Relaxed structures from a DFT study of a regular Si-Si bond near the interface of Si4O5N2 on Si(001)

They can include metastable forms and reference structures, such as a clean host or a free molecule. Learned potentials proposed many of the starting structures, and made any amorphous part.

A reaction's end (FH7N22O54Si154), relaxed in r2SCAN:
238
Lattice="11.5491 0 0 0 11.5491 0 -0.5436 -0.5228 28.8671" pbc="T T T"
O 10.912 7.292 0.162
O 3.305 11.324 0.322
O 0.397 11.35 0.297
Si 10.303 11.418 0.496
Si 9.299 3.842 0.565
O 5.15 6.023 0.589
Si 4.573 7.534 0.65
Si 4.948 11.251 0.623
Si 2.195 3.557 0.653
Si 5.195 3.282 0.824
Si 9.468 7.447 1.003
Si 2.273 7.586 1.011
Si 1.847 11.35 1.118
Si 9.562 1.788 1.808
O 5.555 8.07 1.836
Si 5.471 5.234 2.034
Si 1.792 5.524 2.019
Si 9.553 9.579 1.957
Si 5.486 1.456 2.133
Si 1.838 1.826 2.23
Si 9.379 5.514 2.225
Si 5.535 9.662 2.284
Si 1.819 9.421 2.375
Si 7.584 1.719 3.261
Si 11.353 1.857 3.409
Si 7.39 5.602 3.414
Si 11.403 5.557 3.425
Si 7.617 9.65 3.387
Si 3.649 5.559 3.503
Si 11.339 9.453 3.51
Si 3.698 1.722 3.628
Si 3.689 9.564 3.736
Si 7.496 3.647 4.732
Si 7.498 7.607 4.702
Si 7.583 -0.068 4.816
Si 11.355 7.497 4.809
Si 11.363 11.446 4.78
Si 3.699 3.684 4.912
Si 11.378 3.701 4.857
Si 3.698 7.511 4.871
Si 3.641 11.445 5.049
Si 9.407 7.53 6.134
Si 9.477 -0.108 6.19
Si 1.746 3.681 6.234
Si 5.644 3.67 6.214
Si 9.414 3.699 6.161
Si 1.735 7.532 6.184
Si 5.64 7.554 6.182
Si 5.658 11.424 6.22
Si 1.667 11.433 6.251
Si 9.418 5.628 7.538
Si 1.708 9.473 7.533
Si 9.444 9.477 7.508
Si 1.724 1.779 7.61
Si 5.626 1.765 7.592
Si 9.454 1.791 7.568
Si 1.744 5.627 7.575
Si 5.649 5.625 7.55
Si 5.618 9.479 7.551
Si 3.679 1.753 8.919
Si 7.537 1.759 8.942
Si 3.698 5.632 8.913
Si 7.534 5.629 8.948
Si 11.354 5.631 8.924
Si 3.648 9.495 8.869
Si 7.539 9.488 8.909
Si 11.357 9.484 8.902
Si 11.365 1.779 8.956
Si -0.174 -0.162 10.309
Si 3.659 -0.168 10.282
Si 7.525 -0.161 10.319
Si -0.174 3.695 10.292
Si 3.685 3.677 10.259
Si 7.523 3.681 10.275
Si -0.174 7.586 10.271
Si 3.661 7.595 10.252
Si 7.534 7.581 10.28
Si 9.439 3.644 11.617
Si 1.771 3.659 11.635
Si 5.598 3.685 11.627
Si 9.465 7.605 11.631
Si 5.584 7.661 11.607
Si 1.763 -0.171 11.685
Si 5.565 -0.161 11.661
Si 9.457 -0.155 11.681
Si 1.747 7.56 11.654
Si 9.485 5.611 12.845
Si 5.54 5.696 12.845
Si 5.565 1.759 13.015
Si 1.756 5.587 12.963
Si 1.747 1.756 13.058
Si 9.443 1.76 13.055
Si 1.804 9.463 13.079
Si 5.615 9.524 13.11
Si 9.45 9.495 13.075
Si 7.518 5.775 14.041
Si -0.209 5.439 14.258
Si 3.696 5.678 14.306
Si -0.183 1.705 14.441
Si 7.481 1.726 14.383
Si 3.675 1.812 14.435
Si -0.152 9.418 14.399
Si 3.712 9.457 14.528
Si 7.556 9.624 14.514
Si 7.325 3.86 15.287
Si -0.126 7.366 15.536
Si 7.525 7.548 15.588
Si 3.614 3.81 15.741
Si -0.185 -0.24 15.812
Si 3.738 -0.1 15.817
Si -0.273 3.603 15.842
Si 3.732 7.473 15.876
Si 7.619 -0.015 16.058
Si 9.06 3.861 16.753
Si 5.622 4.452 16.804
Si 9.481 7.088 16.777
Si 1.685 6.88 16.933
Si 1.748 0.176 17.024
H 1.733 1.677 17.046
Si 1.695 4.371 17.048
Si 5.777 6.802 16.95
Si 5.579 -0.04 17.318
N 9.287 5.429 17.414
Si 9.676 -0.043 17.477
O 8.302 2.761 17.785
O 1.368 7.837 18.236
O 5.363 10.115 18.219
O 6.038 3.952 18.349
N 5.648 1.345 18.438
N 9.769 7.635 18.418
O 10.235 1.117 18.531
O 6.331 6.994 18.483
O 9.468 10.235 18.467
Si 6.9 2.6 18.613
O 2.071 3.762 18.575
Si 9.699 6.007 18.949
H 3.278 4.985 19.031
F 3.705 5.818 19.127
Si 1.843 -0.062 19.357
Si 9.383 8.936 19.428
O 11.132 5.441 19.459
N 3.557 -0.099 19.622
O 3.412 8.68 19.572
Si 4.427 9.943 19.562
Si 1.811 8.364 19.693
Si 4.539 1.32 19.802
N 1.037 1.495 19.934
Si 7.136 7.061 19.886
Si 10.858 1.324 20.034
Si 1.914 3.027 20.046
N 7.799 8.664 20.028
O 7.404 2.319 20.116
N 8.484 5.921 20.127
N 1.182 9.988 20.053
N 3.478 2.526 20.583
O 1.336 7.11 20.695
O 7.56 -0.301 20.815
Si 0.436 5.706 20.822
O 10.368 9.028 20.769
O 5.411 9.713 20.824
O 10.609 -0.003 20.913
O 10.141 2.504 20.892
H 6.13 6.828 20.922
O 1.312 4.289 20.973
Si 7.016 9.744 21.08
Si 7.049 1.184 21.243
Si -0.102 10.193 21.183
N 5.367 1.162 21.353
Si 9.007 5.644 21.734
N 10.741 5.866 22.033
H 2.898 0.525 22.096
Si 3.88 1.613 22.086
O 8.617 4.155 22.23
Si 9.252 2.674 22.265
O 7.999 1.651 22.464
O 8.093 6.695 22.561
O 7.316 9.275 22.616
O 0.541 10.374 22.672
Si 7.227 7.818 23.323
O 5.639 7.43 23.369
O 10.183 2.452 23.557
O 3.948 2.051 23.655
H 1.242 4.719 23.742
Si 10.955 6.163 23.721
O 10.797 7.748 24.07
Si 1.009 10.892 24.164
H 7.07 4.385 24.335
N 0.858 5.463 24.309
O 3.225 8.096 24.337
O 2.517 -0.067 24.372
O 9.643 5.536 24.462
O 0.058 0.56 24.627
Si 4.705 7.516 24.688
Si 3.581 1.041 24.922
Si 10.489 1.675 24.939
N 7.833 7.751 24.925
N 0.876 9.488 25.128
N 7.106 4.954 25.169
Si 8.381 6.087 25.321
Si 10.903 8.758 25.342
O 4.916 0.274 25.423
O 4.596 6.031 25.374
O 9.788 9.921 25.427
Si 2.195 8.505 25.544
O 9.208 0.929 25.594
N 5.376 8.623 25.822
O 11.003 2.792 25.975
Si 1.347 5.551 25.964
Si 7.058 8.835 26.038
N 7.272 10.557 26.024
O 3.028 1.951 26.139
Si 5.729 5.148 26.167
O 1.808 7.08 26.215
Si 8.9 11.023 26.238
O 2.475 4.471 26.393
Si 5.933 -0.077 26.656
O 10.877 7.918 26.719
O 2.957 9.384 26.656
N 5.095 3.674 26.793
N 8.866 6.157 26.946
Si 3.401 3.29 27.015
N 0.003 5.259 27.009
Si 4.452 9.105 27.173
O 6.492 1.302 27.302
Si -0.395 3.619 27.348
O 6.29 6.037 27.417
Si 10.456 6.514 27.425
O 7.452 8.385 27.556
O 9.229 11.019 27.831
Si 6.078 2.756 27.927
Si 7.622 6.798 27.95
N 5.1 10.542 27.882
O 0.722 2.833 28.198
O 4.373 7.891 28.22
O 9.888 3.596 28.319
O 7.43 3.452 28.477
H 1.208 7.308 28.524
N 3.189 2.988 28.73

A reaction's end (FH7N22O54Si154), relaxed in r2SCAN:
238
Lattice="11.5491 0 0 0 11.5491 0 -0.5436 -0.5228 28.8671" pbc="T T T"
O 10.913 7.294 0.162
O 3.306 11.324 0.321
O 0.397 11.35 0.297
Si 10.303 11.417 0.497
Si 9.3 3.844 0.567
O 5.152 6.024 0.589
Si 4.574 7.535 0.649
Si 4.948 11.252 0.622
Si 2.198 3.558 0.651
Si 5.199 3.283 0.823
Si 9.469 7.448 1.002
Si 2.274 7.587 1.01
Si 1.848 11.351 1.117
Si 9.562 1.789 1.808
O 5.555 8.071 1.835
Si 5.472 5.236 2.034
Si 1.793 5.525 2.018
Si 9.552 9.579 1.958
Si 5.487 1.457 2.132
Si 1.838 1.827 2.229
Si 9.378 5.516 2.226
Si 5.535 9.663 2.283
Si 1.818 9.421 2.374
Si 7.584 1.719 3.261
Si 11.354 1.858 3.408
Si 7.39 5.603 3.415
Si 11.403 5.558 3.425
Si 7.617 9.651 3.388
Si 3.649 5.559 3.502
Si 11.339 9.454 3.51
Si 3.697 1.723 3.627
Si 3.689 9.565 3.735
Si 7.495 3.648 4.732
Si 7.497 7.609 4.703
Si 7.582 -0.067 4.816
Si 11.354 7.497 4.81
Si 11.362 11.447 4.78
Si 3.698 3.685 4.912
Si 11.377 3.702 4.857
Si 3.697 7.511 4.871
Si 3.64 11.446 5.048
Si 9.406 7.531 6.135
Si 9.476 -0.107 6.191
Si 1.745 3.682 6.234
Si 5.642 3.671 6.214
Si 9.413 3.699 6.161
Si 1.734 7.532 6.184
Si 5.639 7.555 6.182
Si 5.656 11.425 6.219
Si 1.666 11.434 6.251
Si 9.417 5.628 7.539
Si 1.707 9.473 7.534
Si 5.615 9.48 7.55
Si 9.443 9.477 7.508
Si 1.723 1.78 7.61
Si 5.624 1.765 7.592
Si 9.453 1.792 7.569
Si 1.743 5.627 7.576
Si 5.647 5.625 7.55
Si 3.678 1.753 8.92
Si 7.535 1.759 8.943
Si 3.696 5.633 8.914
Si 7.532 5.629 8.948
Si 11.353 5.631 8.924
Si 3.647 9.495 8.87
Si 7.536 9.489 8.908
Si 11.355 9.484 8.902
Si 11.364 1.779 8.957
Si -0.175 -0.162 10.31
Si 3.658 -0.168 10.283
Si 7.522 -0.161 10.319
Si -0.176 3.696 10.293
Si 3.683 3.677 10.26
Si 7.52 3.681 10.276
Si -0.176 7.586 10.272
Si 3.659 7.596 10.253
Si 7.529 7.582 10.279
Si 9.436 3.644 11.617
Si 1.77 3.66 11.636
Si 5.595 3.685 11.629
Si 9.46 7.607 11.628
Si 5.581 7.66 11.61
Si 1.762 -0.171 11.687
Si 5.563 -0.161 11.663
Si 9.455 -0.156 11.681
Si 1.746 7.561 11.654
Si 9.478 5.614 12.841
Si 5.532 5.695 12.849
Si 5.56 1.758 13.019
Si 1.751 5.589 12.962
Si 1.744 1.756 13.059
Si 9.442 1.76 13.055
Si 1.803 9.463 13.081
Si 5.613 9.523 13.113
Si 9.449 9.495 13.075
Si 7.513 5.773 14.042
Si -0.219 5.442 14.25
Si 3.689 5.676 14.311
Si -0.186 1.708 14.441
Si 7.479 1.722 14.383
Si 3.671 1.81 14.44
Si -0.153 9.418 14.402
Si 3.712 9.456 14.532
Si 7.556 9.626 14.514
Si 7.333 3.855 15.29
Si -0.121 7.363 15.534
Si 7.531 7.549 15.586
Si 3.599 3.808 15.747
Si -0.184 -0.237 15.811
Si 3.733 -0.103 15.822
Si -0.268 3.614 15.832
Si 3.73 7.472 15.883
Si 7.622 -0.014 16.062
Si 9.066 3.864 16.757
Si 5.615 4.45 16.779
Si 9.487 7.088 16.776
Si 5.784 6.803 16.946
Si 1.685 6.872 16.943
Si 1.745 0.165 17.035
H 1.726 1.662 17.044
Si 1.69 4.368 17.071
Si 5.579 -0.043 17.316
N 9.289 5.433 17.415
Si 9.684 -0.037 17.48
O 8.278 2.785 17.799
O 1.367 7.835 18.242
O 5.367 10.11 18.217
N 5.644 1.345 18.438
O 5.994 3.963 18.369
N 9.773 7.637 18.416
O 10.236 1.125 18.535
O 1.92 3.655 18.535
O 6.336 6.973 18.486
O 9.483 10.237 18.467
Si 6.882 2.604 18.623
Si 9.707 6.01 18.95
H 4.702 4.85 19.318
Si 1.84 -0.067 19.373
F 4.002 5.46 19.449
Si 9.393 8.938 19.427
O 11.138 5.445 19.459
N 3.558 -0.115 19.622
O 3.418 8.662 19.566
Si 4.429 9.931 19.559
Si 1.813 8.36 19.7
Si 4.533 1.306 19.802
Si 7.15 7.07 19.886
Si 10.863 1.313 20.043
N 1.042 1.469 19.971
Si 1.912 3.029 20.03
N 7.805 8.673 20.018
O 7.376 2.34 20.131
N 8.491 5.925 20.127
N 1.187 9.978 20.067
N 3.483 2.522 20.566
O 1.354 7.098 20.696
O 7.554 -0.293 20.809
Si 0.45 5.695 20.821
O 10.373 9.015 20.771
O 5.415 9.703 20.82
O 10.593 -0.02 20.909
O 10.136 2.492 20.896
H 6.144 6.839 20.922
O 1.315 4.28 20.976
Si 7.019 9.749 21.075
Si 7.038 1.188 21.25
Si -0.104 10.186 21.188
N 5.358 1.149 21.358
Si 9.017 5.646 21.734
N 10.751 5.865 22.032
H 2.879 0.537 22.093
Si 3.869 1.616 22.08
O 8.622 4.157 22.228
Si 9.25 2.673 22.267
O 7.991 1.655 22.468
O 8.1 6.697 22.559
O 7.324 9.277 22.609
O 0.535 10.378 22.678
Si 7.232 7.821 23.32
O 5.644 7.435 23.366
O 10.179 2.449 23.56
O 3.944 2.054 23.65
H 1.264 4.736 23.735
Si 10.962 6.163 23.719
O 10.801 7.75 24.069
Si 1.009 10.896 24.168
H 7.077 4.384 24.334
N 0.862 5.465 24.311
O 3.227 8.096 24.336
O 2.519 -0.065 24.372
O 9.648 5.538 24.461
O 0.06 0.563 24.636
Si 4.708 7.517 24.685
Si 3.582 1.044 24.918
Si 10.489 1.676 24.942
N 7.837 7.753 24.923
N 0.879 9.489 25.129
N 7.11 4.955 25.167
Si 8.385 6.089 25.319
Si 10.906 8.759 25.341
O 4.918 0.278 25.42
O 4.601 6.031 25.369
O 9.79 9.922 25.428
Si 2.198 8.507 25.544
O 9.208 0.929 25.598
N 5.378 8.623 25.821
O 10.998 2.796 25.977
Si 1.351 5.554 25.965
Si 7.06 8.836 26.037
N 7.273 10.558 26.022
O 3.03 1.954 26.137
Si 5.733 5.148 26.163
O 1.813 7.082 26.218
Si 8.901 11.022 26.239
O 2.48 4.475 26.395
Si 5.934 -0.076 26.653
O 10.88 7.919 26.719
O 2.96 9.386 26.654
N 5.098 3.676 26.791
N 8.869 6.158 26.944
Si 3.404 3.291 27.014
N 0.006 5.262 27.009
Si 4.454 9.106 27.172
O 6.494 1.303 27.301
Si -0.393 3.623 27.349
O 6.292 6.038 27.414
Si 10.458 6.516 27.424
O 7.454 8.386 27.555
O 9.228 11.017 27.832
Si 6.082 2.757 27.925
Si 7.625 6.798 27.948
N 5.101 10.543 27.88
O 0.727 2.834 28.195
O 4.375 7.892 28.219
O 9.895 3.602 28.327
O 7.436 3.452 28.473
H 1.209 7.31 28.523
N 3.193 2.989 28.729

A reaction's end (FH7N22O54Si154), relaxed in r2SCAN:
238
Lattice="11.5491 0 0 0 11.5491 0 -0.5436 -0.5228 28.8671" pbc="T T T"
O 10.914 7.298 0.158
O 0.399 11.34 0.292
O 3.309 11.316 0.319
Si 10.304 11.414 0.488
Si 2.2 3.551 0.634
Si 9.3 3.844 0.575
O 5.159 6.019 0.586
Si 4.577 7.529 0.647
Si 4.952 11.248 0.621
Si 5.207 3.282 0.816
Si 9.469 7.442 0.998
Si 2.276 7.579 1.006
Si 1.849 11.342 1.112
Si 9.563 1.782 1.804
O 5.558 8.065 1.833
Si 5.475 5.23 2.032
Si 1.791 5.514 2.006
Si 9.552 9.574 1.952
Si 5.49 1.454 2.125
Si 1.839 1.82 2.217
Si 9.371 5.514 2.23
Si 5.537 9.656 2.282
Si 1.821 9.413 2.371
Si 7.587 1.71 3.257
Si 11.357 1.847 3.402
Si 11.404 5.546 3.416
Si 7.386 5.597 3.418
Si 7.619 9.642 3.385
Si 3.646 5.546 3.493
Si 11.34 9.443 3.503
Si 3.698 1.714 3.619
Si 3.691 9.554 3.733
Si 7.498 3.637 4.729
Si 7.498 7.599 4.701
Si 7.585 -0.077 4.814
Si 11.381 3.691 4.849
Si 11.358 7.484 4.8
Si 11.366 11.435 4.774
Si 3.7 3.673 4.906
Si 3.698 7.497 4.862
Si 3.645 11.437 5.044
Si 9.411 7.513 6.126
Si 1.748 3.668 6.228
Si 5.645 3.655 6.21
Si 9.419 3.686 6.154
Si 1.736 7.516 6.176
Si 5.638 7.536 6.175
Si 1.67 11.42 6.246
Si 5.661 11.411 6.218
Si 9.481 11.427 6.186
Si 5.651 5.608 7.547
Si 9.423 5.612 7.534
Si 1.711 9.456 7.524
Si 5.616 9.458 7.54
Si 9.45 9.457 7.497
Si 1.727 1.766 7.605
Si 5.632 1.752 7.592
Si 9.46 1.78 7.561
Si 1.747 5.612 7.571
Si 3.682 1.735 8.915
Si 7.548 1.747 8.94
Si 3.7 5.614 8.91
Si 7.538 5.609 8.943
Si 11.358 5.614 8.921
Si 3.649 9.472 8.861
Si 7.541 9.454 8.891
Si 11.361 9.462 8.894
Si 11.368 1.763 8.952
Si 3.663 7.576 10.25
Si -0.172 -0.183 10.297
Si -0.171 3.678 10.291
Si 3.687 3.659 10.258
Si 7.532 3.669 10.282
Si -0.169 7.567 10.271
Si 7.539 7.556 10.28
Si 3.663 11.357 10.27
Si 7.535 11.355 10.285
Si 5.586 -0.179 11.624
Si 1.773 3.637 11.635
Si 9.451 3.629 11.627
Si 5.6 3.673 11.628
Si 5.586 7.64 11.605
Si 9.472 7.575 11.635
Si 1.765 -0.2 11.671
Si 9.453 -0.207 11.658
Si 1.752 7.536 11.656
Si 9.51 5.594 12.873
Si 5.531 5.681 12.857
Si 1.743 1.722 13.044
Si 5.575 1.726 12.988
Si 9.415 1.705 13.014
Si 1.756 5.562 12.97
Si 1.805 9.441 13.076
Si 5.647 9.523 13.081
Si 9.47 9.459 13.086
Si 7.522 5.762 14.035
Si -0.183 5.402 14.302
Si 3.68 5.665 14.329
Si -0.222 1.59 14.375
Si 7.474 1.707 14.376
Si 3.691 1.765 14.401
Si -0.131 9.344 14.429
Si 3.746 9.483 14.479
Si 7.569 9.614 14.514
Si 7.306 3.848 15.275
Si -0.044 7.31 15.63
Si 7.557 7.533 15.581
Si 3.651 3.741 15.706
Si 3.735 -0.114 15.825
Si 11.189 3.454 15.755
Si 3.803 7.533 15.825
Si -0.181 11.25 15.818
Si 7.621 -0.021 16.063
Si 9.036 3.844 16.741
Si 5.616 4.448 16.807
H 1.323 5.389 16.817
Si 9.507 7.076 16.776
Si 1.643 3.902 16.934
Si 5.804 6.804 16.939
H 1.717 1.637 16.985
Si 1.74 0.131 17.051
Si 1.85 7.23 17.106
Si 5.577 -0.035 17.325
N 9.282 5.411 17.401
Si 9.683 -0.045 17.482
O 8.295 2.746 17.78
O 1.277 8.383 18.142
O 5.346 10.129 18.237
F 2.578 6.317 18.273
N 5.644 1.36 18.435
O 6.047 3.966 18.351
N 9.74 7.626 18.426
O 10.254 1.118 18.532
O 1.945 3.581 18.503
O 6.289 6.986 18.499
O 9.456 10.236 18.469
Si 6.897 2.605 18.614
Si 9.667 5.992 18.942
Si 1.827 0.009 19.416
O 11.108 5.436 19.43
Si 9.372 8.94 19.432
N 3.55 -0.057 19.628
O 3.373 8.733 19.619
Si 4.409 9.979 19.583
Si 1.749 8.53 19.694
Si 4.535 1.356 19.803
Si 7.121 7.066 19.892
Si 10.841 1.355 20.05
N 1.02 1.519 20.005
Si 1.913 3.057 20.037
N 7.785 8.669 20.031
O 7.404 2.331 20.116
N 8.461 5.913 20.126
N 1.172 10.112 20.171
N 3.476 2.557 20.585
O 1.26 7.199 20.573
O 7.549 -0.288 20.817
Si 0.433 5.754 20.763
O 10.356 9.07 20.77
O 5.4 9.734 20.836
O 10.531 0.052 20.949
O 10.124 2.555 20.88
O 1.35 4.369 20.918
H 6.119 6.837 20.932
Si 7.006 9.758 21.083
Si 7.045 1.2 21.246
Si -0.161 10.264 21.235
N 5.365 1.19 21.354
Si 9.013 5.66 21.73
N 10.754 5.894 22.008
H 2.894 0.552 22.098
Si 3.876 1.639 22.085
Si 9.252 2.693 22.268
O 8.627 4.179 22.255
O 7.996 1.673 22.464
O 8.103 6.72 22.55
O 7.315 9.292 22.618
O 0.437 10.431 22.741
Si 7.232 7.832 23.321
O 5.645 7.439 23.366
O 10.196 2.437 23.547
O 3.951 2.065 23.659
H 1.286 4.767 23.716
Si 10.97 6.181 23.701
O 10.813 7.766 24.059
Si 0.99 10.924 24.208
H 7.081 4.395 24.318
N 0.865 5.476 24.302
O 3.229 8.102 24.336
O 2.511 -0.052 24.368
O 9.658 5.556 24.447
O 0.075 0.598 24.723
Si 4.709 7.519 24.684
Si 3.582 1.049 24.919
N 7.842 7.757 24.922
Si 10.471 1.694 24.954
N 0.881 9.501 25.145
N 7.117 4.96 25.156
Si 8.392 6.093 25.311
Si 10.907 8.769 25.337
O 4.912 0.272 25.42
O 4.604 6.03 25.362
O 9.792 9.933 25.417
Si 2.201 8.515 25.546
O 9.184 0.936 25.584
N 5.382 8.62 25.823
O 10.931 2.835 25.987
Si 1.354 5.561 25.959
Si 7.062 8.834 26.037
N 7.271 10.555 26.021
O 3.031 1.958 26.138
Si 5.739 5.148 26.154
O 1.815 7.089 26.215
Si 8.897 11.027 26.23
O 2.485 4.481 26.386
Si 5.932 -0.079 26.651
O 10.873 7.927 26.713
O 2.967 9.39 26.657
N 5.105 3.677 26.783
N 8.874 6.155 26.938
Si 3.409 3.297 27.008
N 0.014 5.274 27.008
Si 4.459 9.102 27.174
O 6.491 1.299 27.295
Si -0.396 3.641 27.358
O 6.296 6.036 27.407
Si 10.461 6.522 27.42
O 7.459 8.382 27.554
O 9.233 11.023 27.822
Si 6.09 2.758 27.916
Si 7.629 6.793 27.942
N 5.107 10.538 27.882
O 0.74 2.833 28.166
O 4.377 7.886 28.218
O 7.457 3.44 28.448
O 9.927 3.638 28.38
H 1.213 7.306 28.519
N 3.201 2.99 28.723

A reaction's end (FH7N22O54Si154), relaxed in HSE06:
238
Lattice="11.5491 0 0 0 11.5491 0 -0.5436 -0.5228 28.8671" pbc="T T T"
O 10.914 7.28 0.159
O 3.3 11.318 0.341
O 0.392 11.351 0.323
Si 10.3 11.416 0.519
Si 9.3 3.829 0.57
O 5.15 6.029 0.611
Si 4.94 11.247 0.631
Si 2.196 3.563 0.662
Si 4.573 7.537 0.675
Si 5.18 3.289 0.829
Si 9.474 7.443 0.998
Si 2.274 7.582 1.039
Si 1.844 11.35 1.135
Si 9.566 1.786 1.827
O 5.554 8.073 1.858
Si 5.467 5.236 2.049
Si 1.799 5.521 2.043
Si 9.557 9.572 1.969
Si 5.481 1.459 2.135
Si 1.843 1.828 2.24
Si 9.382 5.511 2.225
Si 5.533 9.663 2.298
Si 1.817 9.421 2.392
Si 7.582 1.717 3.265
Si 11.358 1.858 3.42
Si 7.394 5.598 3.42
Si 11.402 5.554 3.434
Si 7.619 9.648 3.394
Si 3.651 5.56 3.52
Si 11.338 9.451 3.525
Si 3.701 1.722 3.638
Si 3.689 9.566 3.749
Si 7.498 3.644 4.738
Si 7.501 7.605 4.706
Si 7.585 -0.069 4.82
Si 11.356 7.493 4.818
Si 11.365 11.446 4.787
Si 3.703 3.683 4.923
Si 11.379 3.701 4.867
Si 3.7 7.513 4.882
Si 3.643 11.447 5.059
Si 9.407 7.529 6.139
Si 9.479 -0.107 6.194
Si 1.748 3.681 6.24
Si 5.648 3.669 6.221
Si 9.414 3.697 6.166
Si 1.736 7.531 6.191
Si 5.644 7.553 6.188
Si 5.662 11.424 6.224
Si 1.667 11.433 6.257
Si 9.42 5.626 7.542
Si 1.71 9.473 7.536
Si 9.446 9.477 7.509
Si 1.725 1.779 7.614
Si 5.63 1.764 7.596
Si 9.456 1.79 7.572
Si 1.747 5.626 7.58
Si 5.652 5.625 7.554
Si 5.622 9.479 7.554
Si 3.682 1.751 8.92
Si 7.54 1.757 8.945
Si 3.701 5.633 8.915
Si 11.356 5.631 8.925
Si 3.651 9.495 8.869
Si 7.543 9.489 8.91
Si 11.359 9.485 8.902
Si 11.367 1.779 8.958
Si 7.536 5.63 8.95
Si -0.171 -0.162 10.309
Si 3.662 -0.169 10.282
Si 7.529 -0.161 10.32
Si -0.171 3.695 10.291
Si 3.688 3.676 10.257
Si 7.527 3.681 10.274
Si -0.171 7.587 10.269
Si 3.663 7.597 10.252
Si 7.537 7.582 10.28
Si 9.443 3.645 11.614
Si 1.774 3.661 11.631
Si 5.602 3.684 11.622
Si 9.469 7.608 11.628
Si 5.586 7.663 11.604
Si 1.766 -0.171 11.684
Si 5.568 -0.161 11.659
Si 9.461 -0.155 11.68
Si 1.749 7.562 11.651
Si 9.492 5.613 12.838
Si 5.543 5.695 12.834
Si 5.568 1.759 13.01
Si 1.76 5.59 12.957
Si 1.75 1.758 13.053
Si 9.447 1.762 13.051
Si 1.805 9.463 13.076
Si 5.618 9.524 13.107
Si 9.452 9.497 13.073
Si 7.521 5.776 14.025
Si -0.204 5.442 14.251
Si 3.702 5.678 14.295
Si -0.18 1.71 14.434
Si 7.484 1.726 14.375
Si 3.678 1.813 14.427
Si -0.15 9.42 14.397
Si 3.715 9.456 14.522
Si 7.558 9.626 14.51
Si 7.332 3.864 15.272
Si -0.122 7.366 15.532
Si 7.531 7.543 15.571
Si 3.618 3.812 15.728
Si -0.185 -0.232 15.803
Si 3.735 -0.099 15.807
Si -0.27 3.611 15.832
Si 3.743 7.468 15.863
Si 7.616 -0.011 16.052
Si 9.062 3.865 16.744
Si 5.629 4.453 16.784
Si 9.481 7.08 16.768
Si 5.789 6.8 16.939
Si 1.697 6.878 16.919
Si 1.748 0.194 17.01
H 1.733 1.696 17.014
Si 1.702 4.373 17.036
Si 5.571 -0.033 17.311
N 9.291 5.428 17.413
Si 9.675 -0.038 17.468
O 8.296 2.755 17.76
O 1.391 7.834 18.224
O 5.354 10.126 18.211
O 6.041 3.946 18.324
N 5.64 1.351 18.425
N 9.755 7.638 18.404
O 9.467 10.234 18.445
O 10.231 1.113 18.531
O 6.351 7 18.467
Si 6.898 2.597 18.593
O 2.07 3.77 18.566
Si 9.694 6.016 18.947
H 3.279 4.981 19.027
F 3.726 5.796 19.135
Si 1.844 -0.052 19.343
Si 9.383 8.943 19.414
O 11.125 5.457 19.462
N 3.555 -0.089 19.61
O 3.416 8.691 19.572
Si 4.426 9.956 19.556
Si 1.819 8.369 19.68
Si 4.535 1.33 19.79
N 1.036 1.502 19.918
Si 7.143 7.075 19.875
Si 10.86 1.32 20.029
Si 1.91 3.034 20.035
N 7.803 8.678 20.022
N 1.19 9.993 20.035
O 7.404 2.311 20.093
N 8.486 5.937 20.128
N 3.471 2.527 20.575
O 1.337 7.119 20.683
O 10.379 9.034 20.743
O 7.557 -0.297 20.831
Si 0.435 5.719 20.817
O 5.413 9.726 20.812
O 10.625 -0.006 20.906
O 10.143 2.487 20.902
H 6.13 6.848 20.907
O 1.307 4.299 20.959
Si 7.014 9.749 21.078
Si 7.043 1.193 21.23
Si -0.089 10.19 21.168
N 5.364 1.176 21.334
Si 9.01 5.655 21.733
N 10.744 5.885 22.032
H 2.904 0.518 22.084
Si 3.878 1.612 22.073
O 8.638 4.16 22.217
Si 9.249 2.673 22.266
O 7.98 1.672 22.453
O 8.08 6.691 22.561
O 7.302 9.266 22.609
O 0.552 10.362 22.659
Si 7.213 7.813 23.32
O 5.628 7.429 23.373
O 3.952 2.04 23.644
O 10.158 2.438 23.571
H 1.254 4.746 23.726
Si 10.95 6.17 23.722
O 10.79 7.75 24.084
Si 1.007 10.884 24.153
H 7.072 4.379 24.346
N 0.846 5.462 24.311
O 3.224 8.084 24.347
O 2.506 -0.056 24.365
O 9.633 5.544 24.452
O 0.041 0.54 24.609
Si 4.704 7.51 24.698
Si 3.581 1.04 24.914
Si 10.483 1.657 24.944
N 7.817 7.75 24.923
N 0.879 9.482 25.123
N 7.108 4.953 25.175
Si 8.376 6.094 25.316
O 4.905 0.26 25.424
O 4.607 6.028 25.383
Si 10.907 8.755 25.356
Si 2.192 8.493 25.549
O 9.784 9.905 25.466
O 9.212 0.911 25.614
N 5.369 8.619 25.834
O 11.011 2.763 25.984
Si 1.339 5.542 25.962
Si 7.049 8.832 26.043
N 7.266 10.553 26.04
O 3.041 1.957 26.13
Si 5.737 5.146 26.176
O 1.803 7.067 26.216
Si 8.896 11.012 26.265
O 2.47 4.465 26.388
Si 5.918 -0.085 26.66
O 10.896 7.907 26.727
O 2.95 9.363 26.666
N 5.096 3.678 26.803
N 8.871 6.167 26.937
Si 3.401 3.292 27.014
N -0.005 5.244 27.003
Si 4.444 9.097 27.186
O 6.463 1.297 27.307
Si -0.404 3.606 27.349
O 6.301 6.029 27.427
Si 10.46 6.506 27.423
O 7.449 8.38 27.555
Si 6.066 2.75 27.937
Si 7.632 6.797 27.945
N 5.087 10.536 27.889
O 9.219 11.015 27.857
O 0.706 2.841 28.224
O 4.369 7.896 28.246
O 9.868 3.58 28.303
O 7.419 3.422 28.505
H 1.214 7.286 28.547
N 3.182 2.995 28.728
